Relaxed point defects in Ba2Sb2S5 (Pca21)

Each is one defect in a periodic cell, named by the atoms that it adds and removes. Nearby atoms may have rearranged, and its site needn't be the most stable one. Unless it was free, the lattice is the bulk crystal's, which may come from another functional.

One interstitial S atom (Ba16S41Sb16, charge -4), loosely relaxed in r2SCAN+rVV10:
73
Lattice="0 9.3036 0 0 0 12.2001 18.1248 0 0" pbc="T T T"
Ba 10.405 0.144 0.054
Ba 10.485 4.723 0.057
Ba 1.14 4.759 0.093
Sb 4.271 2.415 0.927
S 4.114 4.798 1.085
Sb 13.493 6.894 1.076
S 13.643 4.509 1.211
S 7.5 4.248 1.322
S 14.102 0.892 1.405
S 5.188 8.453 1.353
Sb 6.791 0.949 1.898
Sb 15.826 8.418 2.094
S 2.326 1.92 2.232
S 10.977 2.591 2.241
S 2.086 7.069 2.154
S 11.399 7.193 2.192
Sb 15.727 2.663 2.406
Sb 7.293 6.462 2.502
S 17.461 0.882 2.962
S 8.722 9.068 3.013
S 18.056 4.371 3.286
Sb 0.014 6.795 3.322
Sb 8.877 2.932 3.429
S 9.145 5.397 3.958
Ba 3.16 4.481 4.161
Ba 3.513 8.944 4.214
Ba 12.184 0.375 4.267
Ba 12.208 4.799 4.349
S 14.771 7.68 4.265
S 5.774 6.471 4.474
S 14.714 2.661 4.627
S 5.603 2.138 4.868
S 0.947 6.941 5.556
S 10.082 2.514 5.679
S 1.372 1.774 5.887
S 10.546 7.49 6.023
Ba 16.776 0.068 6.062
Ba 8.003 0.052 6.212
Ba 16.697 4.642 6.282
Ba 7.55 4.583 6.492
Sb 13.813 6.578 6.845
Sb 4.687 2.378 7.132
S 4.378 4.743 7.296
S 3.888 8.476 7.438
S 13.041 0.734 7.474
S 13.256 4.344 7.677
Sb 2.244 1.016 8.054
Sb 11.705 8.04 8.1
S 15.937 2.22 8.248
S 15.758 7.135 8.169
S 6.914 7.047 8.261
S 6.679 2.068 8.41
Sb 2.267 6.73 8.448
Sb 11.336 2.427 8.534
S 0.545 8.592 8.855
S 9.719 0.516 9.012
S 0.012 4.851 9.235
Sb 18.032 2.464 9.399
S 9.076 4.338 9.407
Sb 9.08 6.809 9.355
Ba 14.877 0.083 10.391
Ba 14.958 4.742 10.358
Ba 5.651 8.96 10.423
Ba 6.101 4.47 10.67
S 3.196 6.813 10.678
S 12.398 2.342 10.769
S 3.3 2.108 10.867
S 12.608 7.095 10.998
S 8.23 7.106 11.593
S 17.104 2.284 11.655
S 16.903 7.105 11.816
S 7.655 1.49 11.858
Ba 1.182 9.161 12.155

One interstitial S atom (Ba16S41Sb16, charge +1, atomic moments summing to 0.7 μB), loosely relaxed in r2SCAN+rVV10:
73
Lattice="0 9.3036 0 0 0 12.2001 18.1248 0 0" pbc="T T T"
Ba 1.347 -0.001 0.042
Ba 10.577 4.751 0.045
Ba 1.364 4.681 0.207
S 7.681 3.436 0.431
Sb 13.497 6.82 1.033
Sb 4.507 2.564 1.067
S 13.696 4.442 1.18
S 14.21 0.751 1.322
S 4.442 4.941 1.268
S 5.12 8.379 1.418
Sb 15.885 8.256 2.021
S 11.106 2.358 2.106
Sb 6.739 0.754 2.197
S 2.095 7.056 2.205
S 11.43 7.185 2.184
S 2.482 2.09 2.257
Sb 15.797 2.551 2.37
Sb 6.76 6.522 2.456
S 17.54 0.708 2.827
S 8.429 8.441 2.969
Sb 9.001 2.717 3.237
S 18.104 4.292 3.286
Sb 0.037 6.706 3.383
S 9.052 5.119 3.484
Ba 12.241 4.693 4.248
Ba 12.283 0.24 4.254
Ba 3.147 4.573 4.306
Ba 3.288 9.052 4.344
S 14.792 2.446 4.577
S 5.709 6.729 4.629
S 5.602 2.183 4.847
S 14.634 7.062 4.78
S 9.933 2.319 5.476
S 0.922 6.942 5.627
S 1.348 1.859 6.022
S 10.409 7.448 6.028
Ba 16.809 0.058 6.069
Ba 7.793 9.28 6.165
Ba 16.704 4.623 6.252
Ba 7.692 4.67 6.354
Sb 4.734 2.441 7.15
Sb 13.778 6.885 7.072
S 13.555 4.505 7.26
S 4.463 4.81 7.302
S 12.982 0.786 7.385
S 3.89 8.547 7.5
Sb 11.373 8.26 8.126
Sb 2.283 1.101 8.154
S 16.004 2.273 8.261
S 6.88 7.092 8.283
S 15.82 7.191 8.267
S 6.74 2.127 8.405
Sb 11.424 2.572 8.4
Sb 2.281 6.786 8.509
S 9.718 0.73 8.902
S 0.612 8.676 8.948
S 9.105 4.433 9.344
Sb 18.074 2.621 9.446
S 0.001 5.023 9.42
Sb 8.984 6.833 9.437
Ba 5.842 4.74 10.326
Ba 14.961 4.706 10.317
Ba 14.938 0.199 10.373
Ba 5.644 9.064 10.39
S 12.444 2.484 10.617
S 3.26 6.875 10.74
S 12.7 7.069 10.913
S 3.595 2.3 10.985
S 17.212 2.336 11.688
S 8.19 7.16 11.698
Ba 10.68 0.072 12.115
S 16.844 7.456 12.107
S 7.802 1.45 12.193

One interstitial S atom (Ba16S41Sb16, charge -1, atomic moments summing to 0.7 μB), relaxed in r2SCAN+rVV10:
73
Lattice="0 9.3036 0 0 0 12.2001 18.1248 0 0" pbc="T T T"
Ba 10.463 4.613 0.117
Ba 1.484 4.598 0.346
Sb 13.414 6.899 0.943
Sb 4.373 2.417 1.016
S 13.614 4.512 1.134
S 14.194 0.837 1.242
S 4.647 4.789 1.193
S 5.17 8.51 1.339
Sb 6.8 1.051 1.974
Sb 15.8 8.329 2.014
S 11.195 2.235 2.102
S 2.194 7.089 2.148
S 11.371 7.19 2.146
S 2.371 2.101 2.274
Sb 15.791 2.597 2.265
Sb 6.768 6.753 2.368
S 17.488 0.751 2.775
S 8.477 8.622 2.799
Sb 0.063 6.825 3.242
Sb 9.132 2.552 3.311
S 0 4.393 3.256
S 9.083 4.957 3.25
Ba 12.339 0.192 4.236
Ba 12.237 4.694 4.172
Ba 3.389 9.064 4.306
Ba 3.119 4.624 4.425
S 14.757 2.468 4.496
S 5.813 6.841 4.593
S 5.657 2.228 4.81
S 14.585 7.057 4.758
S 10.052 2.303 5.541
S 0.829 7.204 5.47
S 1.344 1.578 5.883
S 10.391 7.433 5.945
Ba 16.71 0.141 6.07
Ba 16.659 4.712 6.076
Ba 7.763 9.253 6.072
Ba 7.749 4.664 6.252
Sb 13.733 6.831 7.049
Sb 4.708 2.457 7.087
S 1.487 4.232 7.205
S 13.464 4.46 7.21
S 4.804 4.836 7.283
S 13.007 0.739 7.407
S 3.814 8.365 7.428
Sb 2.285 0.881 8.053
Sb 11.354 8.205 8.082
S 16.137 2.498 8.235
S 15.78 7.143 8.228
S 6.701 1.983 8.332
S 6.962 7.059 8.256
Sb 11.401 2.515 8.435
Sb 1.851 6.51 8.605
S 9.698 0.661 8.874
S 0.425 8.718 8.973
Sb 0.13 2.911 9.373
S 9.079 4.307 9.357
Sb 9.014 6.722 9.444
S 18.047 5.318 9.953
Ba 14.989 0.289 10.308
Ba 5.88 4.53 10.314
Ba 14.893 4.703 10.315
Ba 5.626 9.002 10.343
S 12.384 2.425 10.655
S 3.19 6.682 10.652
S 3.468 2.205 10.941
S 12.529 7.063 10.861
S 17.174 2.406 11.619
S 8.091 6.921 11.672
S 7.705 1.793 12.012
Ba 10.345 0.018 12.132
S 16.725 7.526 12.114
Ba 1.225 0.006 12.188

Ba in place of one Sb atom (Ba17S40Sb15, charge +1), relaxed in r2SCAN+rVV10:
72
Lattice="0 9.3036 0 0 0 12.2001 18.1248 0 0" pbc="T T T"
Ba 10.456 4.595 0.153
Ba 1.413 4.71 0.159
Sb 4.364 2.447 0.956
Sb 13.41 6.844 0.986
S 13.638 4.465 1.188
S 4.635 4.79 1.225
S 14.237 0.741 1.33
S 5.191 8.578 1.446
Sb 6.791 1.12 2.041
Sb 15.855 8.201 2.005
S 2.364 2.088 2.18
S 11.196 2.235 2.168
S 2.165 6.999 2.212
S 11.381 7.178 2.201
Sb 15.83 2.497 2.361
Sb 6.76 6.798 2.422
S 17.525 0.638 2.824
S 8.439 8.699 2.838
S 0.022 4.268 3.31
S 9.082 5.001 3.297
Sb 0.063 6.673 3.328
Sb 9.132 2.6 3.351
Ba 3.214 4.564 4.182
Ba 12.263 4.677 4.223
Ba 12.338 0.169 4.28
Ba 3.274 9.093 4.292
S 14.806 2.417 4.571
S 5.772 6.897 4.634
S 5.53 2.177 4.822
S 14.637 7.025 4.796
S 9.995 2.319 5.588
S 0.892 6.98 5.585
S 1.336 1.957 5.946
S 10.351 7.407 5.995
Ba 16.805 0.07 6.09
Ba 7.719 9.261 6.14
Ba 16.635 4.607 6.219
Ba 7.784 4.731 6.284
Sb 4.746 2.487 7.133
Sb 13.753 6.85 7.076
S 4.625 4.873 7.163
S 13.491 4.475 7.275
S 12.947 0.737 7.426
S 4.01 8.809 7.401
Sb 2.252 1.127 8.046
Sb 11.322 8.203 8.108
S 15.976 2.284 8.268
Ba 2.254 6.406 8.317
S 6.913 7.045 8.295
S 15.778 7.169 8.289
S 6.725 2.137 8.376
Sb 11.371 2.504 8.47
S 9.653 0.651 8.901
S 0.535 8.939 8.917
Sb 18.056 2.654 9.434
S 9.069 4.329 9.388
S 17.929 5.067 9.492
Sb 8.985 6.733 9.492
Ba 14.855 4.666 10.345
Ba 14.894 0.177 10.389
Ba 5.883 4.685 10.413
Ba 5.708 9.056 10.43
S 12.361 2.39 10.689
S 3.5 2.247 10.834
S 12.515 7.022 10.907
S 3.465 6.901 10.962
S 17.263 2.272 11.672
S 8.113 6.944 11.741
S 7.737 1.871 12.12
S 16.817 7.402 12.094
Ba 1.391 9.164 12.143
Ba 10.366 0.027 12.175

Ba in place of one Sb atom (Ba17S40Sb15, charge +3), loosely relaxed in r2SCAN+rVV10:
72
Lattice="0 9.3036 0 0 0 12.2001 18.1248 0 0" pbc="T T T"
Ba 10.351 0.088 0.016
S 7.505 1.808 0.017
Ba 1.207 4.699 0.215
Ba 10.518 4.712 0.158
Ba 4.316 2.126 0.976
S 14.254 0.964 1.176
Sb 13.536 6.866 1.185
S 13.785 4.484 1.257
S 4.694 4.932 1.406
S 5.114 8.519 1.38
Sb 15.817 8.477 1.869
S 11.227 2.339 2.145
Sb 6.986 0.868 2.248
S 2.092 7.005 2.173
S 1.689 1.774 2.286
Sb 15.847 2.81 2.299
Sb 6.452 6.517 2.293
S 11.469 7.197 2.27
S 17.964 0.928 2.794
S 8.642 8.607 2.861
Sb 9.142 2.693 3.295
S 18.038 4.387 3.288
S 9.045 5.084 3.267
Sb 0.006 6.815 3.363
Ba 12.293 0.245 4.312
Ba 3.131 4.67 4.315
Ba 12.204 4.712 4.318
Ba 3.253 8.976 4.348
S 14.918 2.422 4.485
S 5.662 6.781 4.594
S 14.67 7.044 4.749
S 5.362 2.215 4.908
S 9.967 2.371 5.55
S 0.957 6.965 5.6
Ba 16.823 0.05 6.05
S 1.385 1.848 6.08
S 10.434 7.452 6.081
Ba 7.803 9.257 6.094
Ba 7.68 4.69 6.222
Ba 16.681 4.682 6.215
Sb 13.785 6.904 7.039
Sb 4.653 2.516 7.212
S 13.552 4.521 7.266
S 12.975 0.829 7.421
S 4.432 4.878 7.379
S 3.938 8.517 7.561
Sb 2.357 0.98 8.134
S 16.068 2.315 8.19
S 6.953 6.993 8.243
Sb 11.403 8.291 8.173
S 6.693 2.111 8.339
S 15.82 7.218 8.264
Sb 11.366 2.603 8.467
Sb 2.278 6.595 8.514
S 9.679 0.693 8.909
S 0.657 8.687 8.875
Sb 0.019 2.652 9.349
S 9.073 4.283 9.422
S 0.023 5.087 9.419
Sb 9.042 6.696 9.43
Ba 14.829 0.282 10.276
Ba 14.917 4.724 10.286
S 3.254 1.782 10.392
Ba 5.969 4.619 10.395
Ba 5.828 8.955 10.369
S 12.373 2.516 10.675
S 3.276 6.683 10.718
S 12.738 7.127 11.112
S 17.271 2.29 11.568
S 8.139 6.959 11.673
S 16.71 7.398 12.064
Ba 1.262 9.038 12.052

Ba in place of one Sb atom (Ba17S40Sb15, charge -1), loosely relaxed in r2SCAN+rVV10:
72
Lattice="0 9.3036 0 0 0 12.2001 18.1248 0 0" pbc="T T T"
Ba 10.436 4.57 0.168
Ba 1.47 4.707 0.16
Sb 4.357 2.415 0.953
Sb 13.417 6.835 0.962
S 13.637 4.458 1.173
S 14.242 0.722 1.325
S 4.663 4.764 1.266
S 5.216 8.595 1.401
Sb 6.818 1.152 2.013
Sb 15.854 8.183 2.016
S 2.328 2.092 2.16
S 11.239 2.214 2.182
S 2.17 7.029 2.211
S 11.397 7.161 2.193
Sb 15.832 2.478 2.364
Sb 6.788 6.836 2.388
S 17.516 0.621 2.829
S 8.474 8.705 2.856
S 0.023 4.278 3.319
S 9.111 4.962 3.305
Sb 0.069 6.677 3.322
Sb 9.166 2.561 3.378
Ba 3.248 4.571 4.177
Ba 12.26 4.655 4.209
Ba 12.331 0.15 4.303
Ba 3.306 9.148 4.285
S 14.8 2.399 4.577
S 5.783 6.889 4.592
S 5.61 2.256 4.803
S 14.636 6.997 4.783
S 10.043 2.315 5.619
S 0.868 6.977 5.582
S 1.313 1.912 5.971
S 10.319 7.432 5.982
Ba 16.815 0.063 6.131
Ba 7.665 9.285 6.139
Ba 16.646 4.584 6.235
Ba 7.715 4.707 6.28
Sb 4.671 2.495 7.089
S 4.623 4.914 7.142
Sb 13.711 6.832 7.052
S 13.468 4.454 7.243
S 4.037 8.721 7.309
S 12.945 0.722 7.45
Sb 2.243 1.012 8.091
Sb 11.297 8.19 8.103
S 6.702 2.185 8.316
S 15.93 2.287 8.279
Ba 2.236 6.404 8.312
S 6.92 7.055 8.317
S 15.734 7.138 8.262
Sb 11.367 2.487 8.495
S 9.655 0.642 8.936
S 0.386 8.844 8.894
Sb 18.045 2.603 9.44
S 9.078 4.328 9.408
S 17.93 5.03 9.535
Sb 8.997 6.731 9.486
Ba 14.864 4.642 10.334
Ba 14.939 0.153 10.375
Ba 5.852 4.694 10.407
Ba 5.669 9.115 10.381
S 12.366 2.37 10.712
S 3.451 2.356 10.87
S 3.441 6.935 10.949
S 12.503 7.002 10.891
S 17.184 2.257 11.678
S 8.121 6.945 11.73
S 7.778 1.884 12.068
S 16.82 7.379 12.107
Ba 1.366 9.176 12.096
Ba 10.358 0.015 12.194

Ba in place of one Sb atom (Ba17S40Sb15, charge -3), loosely relaxed in r2SCAN+rVV10:
72
Lattice="0 9.3036 0 0 0 12.2001 18.1248 0 0" pbc="T T T"
Ba 1.405 0.045 0.065
Ba 10.242 4.613 0.105
Ba 1.54 4.465 0.213
S 4.522 5.111 0.776
Sb 13.271 6.948 1.003
S 13.588 4.588 1.216
S 14.154 0.752 1.349
Ba 5.237 2.334 1.332
S 5.195 8.475 1.464
Sb 15.754 8.212 2.029
S 11.39 2.277 2.122
Sb 6.194 6.229 2.108
S 2.065 6.961 2.172
S 11.21 7.279 2.178
S 2.428 2.066 2.316
Sb 7.498 0.036 2.411
Sb 15.733 2.525 2.385
S 17.396 0.663 2.856
S 17.855 4.397 3.215
S 8.955 4.744 3.187
Sb 9.275 2.389 3.26
Sb 18.093 6.794 3.31
S 8.377 7.697 3.833
S 6.214 1.394 4.12
Ba 12.186 4.754 4.22
Ba 12.404 0.219 4.298
S 5.222 6.154 4.317
Ba 3.287 9.062 4.278
Ba 2.676 4.391 4.373
S 14.751 2.475 4.626
S 14.637 7.081 4.863
S 10.207 2.411 5.553
S 0.818 6.959 5.59
S 1.187 2.028 6.01
Ba 7.534 4.8 6.073
S 10.58 7.48 6.087
Ba 16.872 0.106 6.195
Ba 8.052 0.127 6.323
Ba 16.735 4.587 6.313
Sb 4.693 2.626 6.712
Sb 13.809 6.9 7.155
S 13.565 4.524 7.296
S 4.225 4.917 7.348
S 13.048 0.819 7.48
S 3.819 8.731 7.505
S 6.633 2.231 8.112
Sb 2.507 1.495 8.163
S 6.859 7.126 8.151
Sb 11.447 8.297 8.22
S 15.851 7.196 8.343
S 15.963 2.306 8.356
Sb 11.463 2.634 8.449
Sb 2.15 7.053 8.535
S 9.747 0.794 8.932
S 0.549 8.883 9.058
S 9.093 4.474 9.18
Sb 8.961 6.852 9.318
Sb 18.08 2.592 9.525
S 18.103 5.009 9.53
Ba 5.811 4.558 10.133
Ba 5.707 9.188 10.312
Ba 14.894 0.223 10.435
Ba 14.997 4.765 10.446
S 12.417 2.544 10.688
S 3.265 6.981 10.682
S 3.582 2.118 10.876
S 12.482 7.109 10.898
S 8.107 7.127 11.577
S 17.112 2.341 11.771
S 7.936 2.392 12.018
Ba 10.281 0.293 12.083
S 16.731 7.486 12.118

Ba in place of one Sb atom (Ba17S40Sb15, charge +2, atomic moments summing to 0.7 μB), loosely relaxed in r2SCAN+rVV10:
72
Lattice="0 9.3036 0 0 0 12.2001 18.1248 0 0" pbc="T T T"
Ba 10.373 0.063 0.02
S 7.583 1.816 0.054
Ba 1.385 4.638 0.133
Ba 10.476 4.683 0.165
S 14.237 0.949 1.176
S 13.78 4.459 1.225
Sb 13.545 6.836 1.157
Ba 4.369 2.135 1.279
S 4.672 4.984 1.387
S 5.17 8.506 1.369
Sb 15.812 8.465 1.848
S 2.096 7.015 2.147
S 11.248 2.319 2.158
Sb 7.082 0.804 2.251
S 1.646 1.723 2.309
Sb 15.863 2.789 2.295
Sb 6.447 6.501 2.292
S 11.487 7.17 2.257
S 17.911 0.907 2.798
S 8.731 8.551 2.879
S 18.05 4.375 3.223
Sb 9.168 2.67 3.326
S 9.073 5.055 3.295
Sb 18.122 6.799 3.297
Ba 12.293 0.215 4.316
Ba 3.096 4.688 4.349
Ba 12.23 4.682 4.3
Ba 3.209 8.98 4.397
S 14.921 2.408 4.487
S 5.659 6.795 4.589
S 14.68 7.023 4.729
S 5.387 2.219 4.82
S 9.994 2.347 5.576
S 0.922 6.949 5.56
S 1.325 1.907 5.985
Ba 16.843 0.048 6.053
S 10.41 7.419 6.069
Ba 7.791 9.239 6.087
Ba 16.723 4.638 6.205
Ba 7.672 4.696 6.252
Sb 13.788 6.885 7.015
Sb 4.652 2.497 7.145
S 13.557 4.503 7.247
S 4.464 4.865 7.33
S 12.949 0.793 7.436
S 3.901 8.591 7.553
Sb 2.266 1.137 8.145
S 16.029 2.292 8.198
S 15.811 7.201 8.243
Sb 11.38 8.231 8.169
S 6.713 2.117 8.266
S 6.922 7.018 8.268
Sb 11.346 2.568 8.476
Sb 2.309 6.755 8.461
S 9.681 0.656 8.923
S 0.615 8.674 8.871
Sb 18.089 2.647 9.387
S 18.121 5.05 9.412
S 9.021 4.279 9.452
Sb 8.998 6.693 9.457
Ba 14.83 0.258 10.279
Ba 14.922 4.72 10.274
Ba 5.834 4.574 10.378
Ba 5.789 9.056 10.37
S 3.371 2.087 10.678
S 12.36 2.495 10.683
S 3.3 6.781 10.686
S 12.728 7.109 11.089
S 17.23 2.306 11.61
S 8.131 6.985 11.696
S 16.724 7.443 12.037
Ba 1.316 9.091 12.001

Ba in place of one Sb atom (Ba17S40Sb15, charge -2, atomic moments summing to 0.6 μB), loosely relaxed in r2SCAN+rVV10:
72
Lattice="0 9.3036 0 0 0 12.2001 18.1248 0 0" pbc="T T T"
Ba 1.408 0.031 0.107
Ba 10.233 4.58 0.101
Ba 1.538 4.466 0.231
S 4.524 5.111 0.783
Sb 13.263 6.943 0.996
S 13.569 4.578 1.2
S 14.147 0.757 1.333
Ba 5.203 2.33 1.335
S 5.169 8.463 1.508
Sb 15.752 8.22 1.998
S 11.357 2.256 2.128
Sb 6.204 6.215 2.128
S 2.071 6.943 2.187
S 11.207 7.275 2.174
S 2.415 2.054 2.343
Sb 15.723 2.532 2.368
Sb 7.428 0.086 2.455
S 17.394 0.675 2.831
S 17.849 4.397 3.213
S 8.963 4.755 3.172
Sb 9.263 2.401 3.297
Sb 18.087 6.796 3.31
S 8.365 7.73 3.805
S 6.144 1.44 4.181
Ba 12.194 4.753 4.209
Ba 12.39 0.213 4.289
S 5.238 6.093 4.335
Ba 3.278 9.036 4.289
Ba 2.657 4.367 4.388
S 14.744 2.481 4.604
S 14.638 7.086 4.847
S 10.197 2.44 5.576
S 0.811 6.967 5.592
Ba 16.829 0.123 6.134
S 1.179 1.995 6.058
Ba 7.629 4.852 6.077
S 10.565 7.47 6.089
Ba 8.051 0.135 6.326
Ba 16.706 4.615 6.279
Sb 4.682 2.589 6.786
Sb 13.818 6.922 7.146
S 13.58 4.546 7.302
S 4.272 4.881 7.332
S 13.049 0.828 7.462
S 3.872 8.701 7.504
S 6.621 2.224 8.144
Sb 2.422 1.391 8.215
S 6.872 7.138 8.172
Sb 11.444 8.305 8.214
S 15.987 2.326 8.336
S 15.869 7.231 8.331
Sb 11.473 2.644 8.444
Sb 2.254 6.992 8.508
S 9.753 0.804 8.923
S 0.669 8.919 9.001
S 9.108 4.479 9.171
Sb 8.971 6.856 9.345
Sb 18.086 2.662 9.489
S 18.123 5.06 9.514
Ba 5.867 4.566 10.169
Ba 14.865 0.246 10.418
Ba 14.981 4.797 10.436
Ba 5.739 9.181 10.361
S 12.421 2.545 10.683
S 3.296 6.946 10.674
S 3.51 2.069 10.863
S 12.479 7.119 10.891
S 8.101 7.098 11.605
S 17.172 2.341 11.721
S 7.876 2.355 11.953
Ba 10.273 0.286 12.078
S 16.732 7.506 12.082

Ba in place of one S atom (Ba17S39Sb16, charge +2), relaxed in r2SCAN+rVV10:
72
Lattice="0 9.3036 0 0 0 12.2001 18.1248 0 0" pbc="T T T"
S 16.827 7.308 0.02
Ba 1.182 0.009 0.052
Ba 10.61 4.55 0.212
Ba 1.363 4.703 0.203
Sb 4.342 2.384 0.873
Sb 13.454 6.802 1.018
S 4.588 4.777 1.109
S 13.694 4.416 1.175
S 14.276 0.675 1.307
S 5.179 8.452 1.354
Sb 6.77 1.007 2.046
S 2.319 2.087 2.092
Sb 15.863 8.16 2.092
S 11.238 2.132 2.168
S 2.199 7.057 2.15
S 11.402 7.104 2.208
Sb 15.816 2.453 2.322
Sb 6.718 6.677 2.465
S 17.545 0.643 2.824
S 8.364 8.563 2.949
S 18.122 4.351 3.237
S 9.11 4.886 3.223
Sb 9.151 2.479 3.327
Sb 0.173 6.743 3.398
Ba 3.153 4.453 3.947
Ba 12.306 4.545 4.159
Ba 3.383 9.155 4.174
Ba 12.33 0.074 4.293
S 14.832 2.343 4.553
S 5.593 2.308 4.749
S 5.68 6.677 4.717
S 14.579 6.938 4.774
S 10.036 2.223 5.568
S 1.151 6.879 5.651
S 1.5 1.972 5.779
S 10.243 7.362 6.029
Ba 16.827 0.081 6.056
Ba 16.624 4.612 6.117
Ba 7.635 9.298 6.194
Ba 8.156 4.754 6.274
Sb 4.949 3.093 6.948
Sb 13.651 6.708 7.028
S 13.459 4.322 7.209
S 4.487 9.05 7.159
S 12.944 0.594 7.45
Ba 3.889 6.248 7.47
Sb 2.788 1.406 7.781
Sb 11.273 8.123 8.135
S 16.059 2.36 8.219
S 15.692 7.08 8.186
S 6.779 2.334 8.258
S 6.783 6.766 8.434
Sb 11.42 2.401 8.474
S 9.625 0.589 8.949
Sb 1.144 7.121 8.893
S 18.001 9.113 9.292
Sb 0.053 2.544 9.366
S 9.32 4.308 9.478
Sb 8.97 6.677 9.573
S 17.979 5.21 9.708
Ba 14.919 0.104 10.344
Ba 14.839 4.619 10.312
Ba 5.753 9.144 10.367
S 2.955 7.096 10.553
S 12.429 2.303 10.681
Ba 6.368 4.321 10.715
S 3.515 2.319 10.779
S 12.567 6.982 10.928
S 17.208 2.464 11.588
S 8.163 6.87 11.83
S 7.79 1.729 12.108
Ba 10.463 9.267 12.181

Ba in place of one S atom (Ba17S39Sb16, charge +4), loosely relaxed in r2SCAN+rVV10:
72
Lattice="0 9.3036 0 0 0 12.2001 18.1248 0 0" pbc="T T T"
Ba 10.587 4.555 0.224
Ba 1.512 4.587 0.313
Sb 4.411 2.306 0.927
Sb 13.474 6.823 1.012
S 13.687 4.43 1.143
S 4.649 4.705 1.172
S 14.261 0.717 1.303
S 5.214 8.411 1.38
Sb 15.896 8.25 2.014
Sb 6.83 0.959 2.073
S 2.352 2.022 2.114
S 2.241 7.056 2.092
S 11.259 2.157 2.157
S 11.42 7.11 2.197
Sb 15.795 2.509 2.306
Sb 6.761 6.634 2.483
S 17.563 0.712 2.785
S 8.407 8.51 2.966
S 0.022 4.38 3.199
S 9.101 4.875 3.218
Sb 9.179 2.465 3.316
Sb 0.238 6.775 3.386
Ba 3.154 4.427 3.966
Ba 12.306 4.599 4.135
Ba 3.375 9.128 4.174
Ba 12.352 0.096 4.268
S 14.792 2.369 4.526
S 14.638 6.975 4.723
S 5.649 2.297 4.764
S 5.704 6.641 4.766
S 10.08 2.229 5.553
S 1.357 6.846 5.602
S 1.275 1.946 5.906
Ba 16.719 0.08 5.958
Ba 16.581 4.57 5.973
S 10.359 7.361 5.986
Ba 7.806 9.261 6.191
Ba 8.26 4.758 6.28
Sb 4.865 2.454 7.024
Sb 13.76 6.763 6.99
S 13.407 4.407 7.153
S 4.253 0.045 7.361
Ba 4.061 6.283 7.378
S 12.972 0.623 7.455
Sb 2.054 1.359 8.105
S 15.858 7.045 8.139
Sb 11.351 8.102 8.111
S 6.878 2.411 8.241
S 15.915 2.421 8.206
S 6.843 6.821 8.404
Sb 11.402 2.398 8.459
Sb 1.002 6.654 8.821
S 9.669 0.544 8.915
S 0.234 9.023 8.95
Sb 17.891 2.832 9.456
S 9.293 4.293 9.495
Sb 9.031 6.668 9.587
Ba 14.559 4.619 10.243
S 17.694 5.228 10.22
Ba 14.901 0.122 10.316
S 2.925 6.822 10.34
Ba 5.892 9.147 10.459
S 12.379 2.279 10.678
Ba 6.34 4.351 10.737
S 3.565 2.237 10.821
S 12.546 7.04 10.927
S 17.162 2.298 11.642
S 8.15 6.897 11.817
S 7.814 1.745 12.14
S 16.829 7.504 12.111
Ba 1.275 9.258 12.168
Ba 10.469 9.279 12.197

Ba in place of one S atom (Ba17S39Sb16, charge -2), relaxed in r2SCAN+rVV10:
72
Lattice="0 9.3036 0 0 0 12.2001 18.1248 0 0" pbc="T T T"
S 7.722 6.622 0.064
Ba 10.593 4.684 0.155
Ba 1.151 4.757 0.278
Sb 13.491 7.017 0.763
Sb 4.201 2.276 1.019
S 13.71 4.59 1.037
S 14.046 0.747 1.232
S 4.49 4.656 1.23
S 5.075 8.411 1.669
Sb 6.748 0.948 2.049
Sb 16.131 7.806 1.979
S 2.13 1.954 2.14
S 11.147 2.223 2.062
S 11.474 7.227 2.073
Sb 15.623 2.376 2.174
S 2.032 7.058 2.295
Sb 6.826 6.627 2.404
S 17.354 0.54 2.705
S 8.393 8.586 2.949
S 9.21 5.016 3.235
Sb 9.116 2.605 3.306
S 17.929 4.441 3.29
Sb 0.049 6.83 3.67
Ba 2.971 4.324 3.979
Ba 12.434 4.706 4.032
Ba 12.444 0.23 4.164
S 5.468 1.788 4.514
S 14.777 2.457 4.481
S 14.741 7.063 4.633
Ba 3.357 8.698 4.56
S 5.891 6.747 5.145
S 10.085 2.369 5.512
S 10.321 7.578 5.656
S 1.363 1.643 5.778
Ba 16.659 0.194 6.005
S 1.8 6.095 6.139
Ba 7.659 0.067 6.225
Ba 16.808 4.714 6.238
Ba 8.477 5.082 6.394
Sb 4.576 2.714 6.555
Sb 13.751 6.957 6.908
S 13.514 4.557 7.115
S 13.17 0.783 7.339
Ba 4.589 5.797 7.591
S 6.552 2.952 7.93
Sb 11.113 8.013 7.924
S 3.866 8.701 7.859
Sb 2.458 1.391 7.971
S 15.79 7.237 8.146
S 16.01 2.382 8.215
Sb 11.572 2.395 8.326
S 7.1 7.153 8.599
S 9.713 0.626 8.784
Sb 1.763 7.011 8.803
S 0.404 9.06 9.005
Sb 18.081 2.68 9.431
S 9.26 4.349 9.491
S 17.973 5.143 9.497
Sb 9.264 6.767 9.695
Ba 14.828 4.729 10.201
Ba 14.863 0.197 10.299
S 12.431 2.371 10.607
S 12.445 7.022 10.664
Ba 5.56 8.813 10.733
S 3.466 2.166 10.881
Ba 6.323 4.242 10.859
S 3.128 6.804 10.952
S 17.084 2.389 11.629
S 16.856 7.276 11.899
S 7.661 1.562 11.992
Ba 10.403 9.3 12.088
Ba 1.174 9.216 12.198
